Relaxed structures from a DFT study of an O vacancy near the interface of Al2O3 on Al0.25Ga0.75N(0001)

They can include metastable forms and reference structures, such as a clean host or a free molecule. Learned potentials proposed many of the starting structures, and made any amorphous part.

A periodic cell (Al142Ga112H8N150O157), relaxed in HSE06:
569
Lattice="11.037 11.47 0 -11.92 11.47 0 -0.3357 -0.4538 23.5157" pbc="T T T"
N -8.433 12.355 0.018
N 3.046 12.354 0.022
N -6.348 14.649 0.048
N 5.129 14.648 0.05
N 2.526 3.997 0.123
N -0.532 4.794 0.116
N -3.641 5.493 0.076
N 0.797 10.091 0.068
N 2.083 15.469 0.124
N -0.974 16.265 0.12
N -4.082 16.965 0.075
N 0.356 21.561 0.067
N 0.353 1.682 0.207
N 4.706 6.29 0.209
N -4.562 8.593 0.191
N 6.915 8.593 0.192
N -0.089 13.153 0.206
N -3.2 13.869 0.16
N 8.278 13.867 0.161
N 4.264 17.761 0.21
N 1.731 7.081 0.286
N -1.442 7.844 0.329
N -7.536 9.329 0.256
N 3.943 9.329 0.259
N -2.368 10.922 0.331
N 9.109 10.921 0.333
N -5.389 11.634 0.323
N 6.089 11.633 0.326
N 1.289 18.552 0.286
N -1.884 19.314 0.332
Al -6.751 12.929 0.73
Al 4.727 12.927 0.733
Ga -9.741 13.648 0.726
Ga 1.738 13.649 0.727
Ga -4.577 15.189 0.691
Ga 6.902 15.187 0.693
Ga -1.006 3.006 0.755
Ga 1.217 5.253 0.805
Ga -1.91 5.999 0.809
Ga -4.946 6.764 0.784
Ga -8.917 10.624 0.761
Ga 2.562 10.623 0.763
Ga -0.526 11.34 0.81
Ga -1.448 14.476 0.756
Ga -7.605 15.934 0.77
Ga 3.873 15.935 0.771
Ga 0.776 16.725 0.808
Ga -2.354 17.47 0.812
Ga -5.387 18.234 0.784
Ga -0.969 22.809 0.81
Al 3.483 7.574 0.851
Ga 0.351 8.352 0.855
Ga -2.816 9.093 0.901
Ga 8.661 9.093 0.903
Al -5.819 9.836 0.864
Al 5.66 9.836 0.866
Al -3.641 12.189 0.885
Al 7.837 12.188 0.887
Al 3.04 19.045 0.85
Ga -0.091 19.823 0.855
N -0.969 2.97 2.709
N 4.309 4.491 2.73
N -4.962 6.8 2.739
N 6.516 6.799 2.74
N 3.393 7.561 2.738
N -8.934 10.67 2.723
N 2.545 10.669 2.725
N -6.756 12.865 2.676
N 4.723 12.865 2.678
N -9.773 13.64 2.703
N 1.706 13.64 2.703
N -1.41 14.441 2.709
N -4.529 15.197 2.691
N 6.949 15.197 2.692
N 3.867 15.962 2.731
N 2.951 19.032 2.738
N 1.233 5.303 2.76
N -1.873 6.014 2.765
N 0.387 8.308 2.797
N -2.76 9.091 2.818
N 8.718 9.091 2.819
N -5.825 9.892 2.75
N 5.653 9.891 2.752
N -0.536 11.372 2.754
N 10.942 11.371 2.753
N -3.685 12.154 2.763
N 7.794 12.153 2.765
N 0.792 16.774 2.761
N -2.315 17.484 2.767
N -0.055 19.778 2.797
Ga 2.543 3.976 3.345
Ga -7.617 9.368 3.348
Ga 3.862 9.367 3.349
Al -5.424 11.654 3.338
Al 6.055 11.654 3.341
Al -8.483 12.402 3.337
Al 2.995 12.402 3.338
Ga -6.288 14.665 3.321
Ga 5.19 14.665 3.321
Ga 2.102 15.447 3.345
Ga 0.359 1.698 3.355
Ga -0.535 4.747 3.38
Ga -3.653 5.504 3.357
Ga 4.746 6.284 3.354
Al 1.676 7.045 3.375
Ga -1.416 7.807 3.382
Ga -4.532 8.58 3.405
Ga 6.946 8.579 3.407
Ga 0.803 10.117 3.399
Ga -2.321 10.891 3.392
Ga 9.157 10.89 3.394
Ga -0.082 13.169 3.355
Ga -3.191 13.947 3.353
Ga 8.287 13.946 3.354
Ga -0.976 16.218 3.381
Ga -4.095 16.973 3.358
Ga 4.305 17.755 3.353
Al 1.235 18.516 3.376
Ga -1.858 19.277 3.383
Ga 0.362 21.587 3.398
N 6.076 11.649 5.242
N -5.402 11.651 5.24
N 0.309 1.722 5.314
N -2.699 2.477 5.314
N 2.54 3.977 5.298
N -0.554 4.707 5.341
N -3.671 5.545 5.312
N -6.687 6.316 5.311
N 4.79 6.315 5.312
N 1.662 7.036 5.274
N -1.446 7.839 5.334
N -7.642 9.389 5.3
N 3.836 9.388 5.301
N -10.657 10.128 5.344
N 0.823 10.129 5.345
N -2.308 10.841 5.346
N 9.169 10.84 5.347
N -8.519 12.369 5.256
N 2.96 12.369 5.256
N -0.132 13.194 5.314
N -3.14 13.948 5.313
N -6.279 14.685 5.28
N 5.2 14.685 5.28
N 2.1 15.448 5.298
N -0.995 16.179 5.341
N -4.112 17.015 5.313
N 1.22 18.507 5.275
N -1.888 19.309 5.335
N -4.493 8.564 5.356
N 6.985 8.563 5.359
Ga 2.093 2.194 5.945
Al -0.978 2.958 5.945
Ga -4.067 3.734 5.915
Ga 4.316 4.507 5.891
Ga 1.22 5.254 5.948
Ga -1.877 6.027 5.919
Al -4.951 6.808 5.907
Al 6.527 6.806 5.909
Ga -8.052 7.584 5.914
Ga 3.426 7.583 5.915
Ga 0.346 8.328 5.934
Al -2.746 9.088 5.928
Al 8.732 9.087 5.93
Ga -5.849 9.871 5.911
Ga 5.629 9.87 5.914
Al -8.931 10.634 5.923
Al 2.549 10.634 5.923
Ga -3.637 12.152 5.922
Ga 7.841 12.151 5.924
Ga -6.748 12.901 5.899
Ga 4.731 12.901 5.9
Ga 1.653 13.665 5.943
Al -1.419 14.43 5.944
Ga -4.509 15.204 5.916
Ga 3.876 15.978 5.89
Ga 0.779 16.725 5.948
Ga -2.319 17.497 5.92
Ga -0.097 19.799 5.935
Ga -0.093 -0.08 5.962
Ga -0.533 11.391 5.96
N 4.267 4.498 7.833
N -4.945 6.812 7.795
N 6.532 6.808 7.797
N -2.725 9.104 7.824
N 8.752 9.101 7.827
N -8.913 10.611 7.824
N 2.569 10.612 7.824
N 3.829 15.97 7.831
N -0.059 -0.048 7.92
N 2.056 2.231 7.925
N -0.982 2.905 7.856
N -4.041 3.703 7.868
N 1.251 5.228 7.924
N -1.86 6.014 7.86
N -8.046 7.626 7.867
N 3.432 7.625 7.869
N 0.35 8.319 7.884
N -5.893 9.881 7.859
N 5.584 9.879 7.862
N -0.497 11.425 7.919
N -3.636 12.18 7.882
N 7.841 12.178 7.884
N -6.761 12.919 7.851
N 4.718 12.92 7.852
N 1.619 13.703 7.921
N -1.422 14.38 7.855
N -4.484 15.173 7.869
N 0.81 16.7 7.925
N -2.302 17.485 7.862
N -0.094 19.788 7.885
Ga -6.72 6.303 8.411
Ga 4.757 6.3 8.413
Ga -4.516 8.623 8.434
Ga 6.961 8.619 8.435
Ga -6.294 14.709 8.438
Ga 5.186 14.71 8.438
Al 0.328 1.692 8.542
Al -2.731 2.452 8.458
Al 2.57 3.974 8.481
Ga -0.57 4.719 8.499
Ga -3.638 5.526 8.462
Ga 1.679 7.053 8.505
Ga -1.42 7.797 8.497
Al -7.622 9.383 8.464
Al 3.856 9.381 8.468
Ga -10.67 10.097 8.533
Ga 0.812 10.099 8.53
Ga -2.283 10.891 8.494
Ga 9.193 10.889 8.499
Ga -5.419 11.666 8.498
Ga 6.058 11.665 8.501
Ga -8.525 12.395 8.507
Ga 2.955 12.397 8.508
Al -0.109 13.168 8.535
Al -3.171 13.923 8.456
Al 2.132 15.445 8.477
Ga -1.012 16.193 8.501
Ga -4.079 16.995 8.464
Ga 1.238 18.527 8.504
Ga -1.862 19.266 8.502
N -2.704 2.473 10.342
N -6.706 6.285 10.332
N 4.769 6.28 10.334
N -3.141 13.946 10.34
N 2.648 3.986 10.396
N -3.667 5.542 10.41
N -1.413 7.765 10.444
N -4.534 8.708 10.37
N 6.941 8.697 10.369
N -7.623 9.42 10.361
N 3.854 9.416 10.367
N -2.256 10.892 10.443
N 9.214 10.886 10.447
N -6.317 14.745 10.376
N 5.165 14.747 10.375
N 2.214 15.458 10.389
N -4.107 17.008 10.413
N 0.302 1.684 10.496
N -0.6 4.696 10.467
N 1.694 7.028 10.481
N -10.628 10.047 10.499
N 0.857 10.051 10.497
N -5.456 11.682 10.46
N 6.017 11.678 10.464
N -8.551 12.366 10.478
N 2.928 12.37 10.479
N -0.132 13.167 10.485
N -1.042 16.175 10.473
N 1.254 18.503 10.479
N -1.857 19.233 10.45
Ga -4.072 3.723 10.917
Ga 1.228 5.203 10.901
Ga -4.515 15.189 10.915
Ga 0.794 16.675 10.889
Al -1.025 2.934 11.042
Al 4.381 4.565 10.988
Ga -4.971 6.874 10.952
Ga 6.505 6.866 10.953
Ga -7.981 7.603 10.966
Ga 3.496 7.598 10.972
Ga -2.722 9.114 10.994
Ga 8.748 9.108 10.998
Al -5.884 9.915 10.984
Al 5.597 9.905 10.98
Ga -6.795 12.987 11.025
Ga 4.684 12.991 11.028
Al -1.461 14.411 11.038
Al 3.946 16.039 10.986
Ga 2.085 2.232 11.06
Ga 0.344 8.26 11.13
Al -8.925 10.605 11.106
Al 2.559 10.61 11.112
Ga -3.635 12.164 11.052
Ga 7.838 12.161 11.056
Ga 1.648 13.71 11.064
Ga -0.1 19.728 11.142
Ga -1.934 6.009 11.158
Ga -11.979 11.287 11.181
Ga -0.489 11.309 11.155
Ga -2.38 17.484 11.168
H -3.598 12.19 12.591
H 7.868 12.186 12.595
O 1.109 5.005 12.735
O 6.607 7.336 12.72
O -4.869 7.366 12.715
O -6.151 9.919 12.723
O 5.35 9.886 12.722
O -4.584 14.84 12.749
O 0.714 16.463 12.719
O -7.597 7.489 12.766
O 3.875 7.472 12.775
O -2.371 8.973 12.828
O -7.177 13.491 12.846
O 4.303 13.51 12.845
O 6.899 14.855 12.753
O -7.196 16.229 12.755
O 4.297 16.241 12.752
O -2.848 20.425 12.82
O -1.078 2.978 12.87
O -8.892 10.792 12.901
O 2.619 10.81 12.91
O -1.512 14.452 12.865
O 1.883 2.437 12.987
O -2.445 6.128 12.995
O 0.243 7.914 13.049
O -0.201 10.792 12.971
O 1.44 13.902 12.989
O -2.911 17.579 13.004
O -0.205 19.344 13.045
O -0.683 22.195 12.987
Al -3.307 7.654 13.538
Al -6.228 14.856 13.627
Al 5.258 14.865 13.631
Al -3.756 19.111 13.553
Al 0.51 3.545 13.656
Al -6.153 8.307 13.691
Al 5.33 8.27 13.69
Al -3.16 14.322 13.744
Al 0.071 15.036 13.67
Al -2.726 2.862 13.763
Al 3.973 6.034 13.806
Al 0.797 6.392 13.803
Al -7.319 10.745 13.832
Al 4.191 10.709 13.82
Al 3.556 17.522 13.794
Al 0.396 17.843 13.785
Al -0.831 9.299 13.883
Al -1.341 20.661 13.941
Al -8.588 13.629 13.981
Al 2.895 13.651 13.982
Al -10.337 11.147 14.186
Al 1.174 11.216 14.201
O -0.407 5.42 14.642
O 8.256 12.748 14.618
O -3.22 12.751 14.619
O -0.806 16.827 14.597
O 1.972 17.643 14.645
O 2.385 6.173 14.658
O 6.972 8.549 14.75
Al -2.204 5.733 14.826
O -4.518 8.581 14.751
O -6.362 11.868 14.815
O 5.095 11.861 14.808
O -7.771 14.997 14.848
Al -2.586 17.173 14.794
O -6.372 6.801 14.904
O 5.106 6.765 14.909
O -7.24 9.315 14.861
O 4.253 9.291 14.862
O 3.722 15.008 14.853
O -8.804 12.15 14.986
O 2.646 12.198 15.007
O -2.893 15.423 15.05
O -2.325 19.069 14.987
O 0.449 0.802 15.058
O -2.462 3.965 15.067
O 0.778 9.704 15.12
O -1.962 10.188 15.097
O 9.483 10.191 15.109
O -0.007 12.294 15.068
O -5.226 14.379 15.084
O 6.259 14.361 15.079
O 0.308 21.116 15.123
Al -1.75 11.924 15.272
Al 9.733 11.913 15.25
O 0.808 3.362 15.393
Al 6.604 12.538 15.424
Al -4.862 12.551 15.431
O 0.407 14.832 15.405
O -4.395 17.317 15.533
O -4.017 5.8 15.6
Al -3.436 9.53 15.818
Al 8.016 9.531 15.831
Al -4.958 7.242 15.999
Al 6.51 7.231 16.005
Al -3.995 4.101 16.216
Al -4.415 15.605 16.183
Al -0.15 4.739 16.335
Al -0.557 16.215 16.33
Al 2.33 6.336 16.433
O -4.162 11.006 16.397
O 7.272 10.998 16.392
Al -7.389 12.217 16.354
Al 4.069 12.221 16.352
Al 1.919 17.818 16.417
Al -7.441 9.025 16.55
Al 0.546 1.93 16.555
Al 4.021 9.017 16.55
Al 0.11 13.41 16.564
Al -7.564 15.328 16.59
Al 3.904 15.32 16.601
O -8.957 8.098 16.728
O 2.497 8.094 16.724
O -1.163 1.27 16.776
Al 0.987 9.128 16.765
O -1.607 12.756 16.792
O -2.171 17.159 16.819
Al 0.55 20.572 16.771
O -1.756 5.663 16.866
O 0.731 6.105 16.93
O 0.302 17.618 16.863
Al -2.274 18.939 16.908
Al -1.814 7.441 16.965
O -3.459 8.165 16.955
O -5.749 12.786 17.032
O 5.712 12.787 17.026
O -3.932 19.639 16.978
O -8.089 13.728 17.136
O 3.375 13.726 17.148
O -6.158 7.948 17.222
O 5.304 7.937 17.218
O -5.986 15.882 17.234
O 3.27 5.11 17.289
O -0.669 8.781 17.307
O -7.52 10.655 17.297
O 3.945 10.652 17.289
O 5.477 15.831 17.266
O 2.825 16.583 17.292
O -1.112 20.242 17.301
O -0.214 3.399 17.559
O -0.645 14.886 17.557
O -2.996 3.668 17.692
O -3.427 15.174 17.669
Al -4.735 11.735 17.921
Al 6.724 11.739 17.918
Al -1.863 2.361 17.956
O -10.409 12.793 17.993
O 1.062 12.801 18.009
Al -2.31 13.856 17.96
O -9.914 9.799 18.361
O 1.563 9.808 18.363
Al -2.413 5.209 18.584
O 8.05 12.547 18.644
Al -2.84 16.714 18.561
O -3.431 12.572 18.654
Al -8.653 13.701 18.813
Al 2.823 13.702 18.826
O -1.748 7.119 18.88
Al -6.413 7.579 18.942
Al 5.061 7.58 18.942
O -2.195 18.582 18.862
Al -1.196 9.214 18.988
Al -1.64 20.673 18.975
O -5.573 10.697 19.082
O 5.898 10.695 19.079
Al -10.4 11.381 19.098
Al 1.079 11.386 19.108
Al -6.033 16.014 19.055
Al 5.436 16.001 19.074
O 2.103 3.585 19.217
Al 2.924 5.215 19.247
O -2.797 10.017 19.222
O 8.684 10.005 19.229
Al -7.394 10.565 19.211
Al 4.077 10.564 19.208
O -0.635 10.927 19.196
O 1.662 15.063 19.222
Al 2.479 16.692 19.248
O -1.076 22.387 19.184
Al 0.273 3.353 19.34
O 4.645 5.917 19.304
O -7.739 8.727 19.265
O 3.735 8.728 19.258
Al -0.167 14.834 19.341
O 4.202 17.386 19.307
O 1.687 6.562 19.375
O 1.236 18.032 19.36
O -0.927 2.049 19.488
O -0.844 4.831 19.518
Al 1.94 8.367 19.529
O -8.524 11.991 19.468
O 2.952 11.99 19.473
O -1.371 13.537 19.489
O -7.136 14.663 19.533
O -1.28 16.312 19.502
Al 1.499 19.835 19.529
O -3.96 5.107 19.591
Al 9.4 11.848 19.574
Al -2.077 11.865 19.573
O 4.334 14.652 19.555
O -4.394 16.587 19.578
Al -0.181 6.567 19.698
Al -4.373 9.6 19.732
Al 7.103 9.6 19.73
Al -0.631 18.042 19.699
O -4.991 8.011 19.813
O 6.482 8.011 19.812
O 0.12 8.429 19.962
O -0.328 19.896 19.961
O -10.339 11.12 21.018
O 1.139 11.121 21.025
O 0.542 3.518 21.222
O 3.042 5.03 21.178
O -7.499 10.526 21.19
O 3.978 10.525 21.191
O -5.214 13.471 21.231
O 6.263 13.469 21.236
O 0.097 14.998 21.223
O 2.594 16.508 21.18
O -9.436 8.586 21.348
O 2.045 8.587 21.35
O -2.639 11.996 21.297
O 8.837 11.991 21.297
O -8.519 13.666 21.43
O 2.949 13.665 21.438
Al -6.703 14.324 21.421
Al 4.772 14.318 21.432
O -6.135 16.147 21.427
O 5.34 16.145 21.431
O -2.554 3.761 21.486
Al -3.9 5.038 21.529
O -0.668 6.286 21.462
O -4.25 9.669 21.502
O 7.224 9.67 21.501
Al -8.742 11.84 21.548
O -2.995 15.235 21.483
Al -4.339 16.512 21.519
O -1.116 17.755 21.462
O -3.47 6.837 21.613
O -6.663 7.554 21.605
O 4.813 7.554 21.604
O -1.463 9.193 21.626
Al 0.471 9.515 21.633
Al 2.735 11.838 21.554
O -3.913 18.31 21.611
O -1.905 20.663 21.632
Al 0.027 20.986 21.631
Al -0.893 4.461 21.709
Al -1.337 15.933 21.718
Al 2.235 3.548 21.753
Al -4.863 7.987 21.761
Al 6.613 7.988 21.761
Al -3.598 13.507 21.78
Al 7.88 13.503 21.781
Al 1.79 15.023 21.755
Al 4.46 5.808 21.857
Al -7.815 8.92 21.904
Al 3.664 8.92 21.908
Al 4.017 17.28 21.858
Al -1.858 7.455 22.017
Al -2.739 10.391 22.028
Al 8.736 10.388 22.03
Al -2.302 18.927 22.021
H 0.01 1.207 22.703
H -0.431 12.677 22.703
H 1.365 6.652 22.783
H -5.696 11.161 22.815
H 5.782 11.159 22.817
H 0.924 18.122 22.783
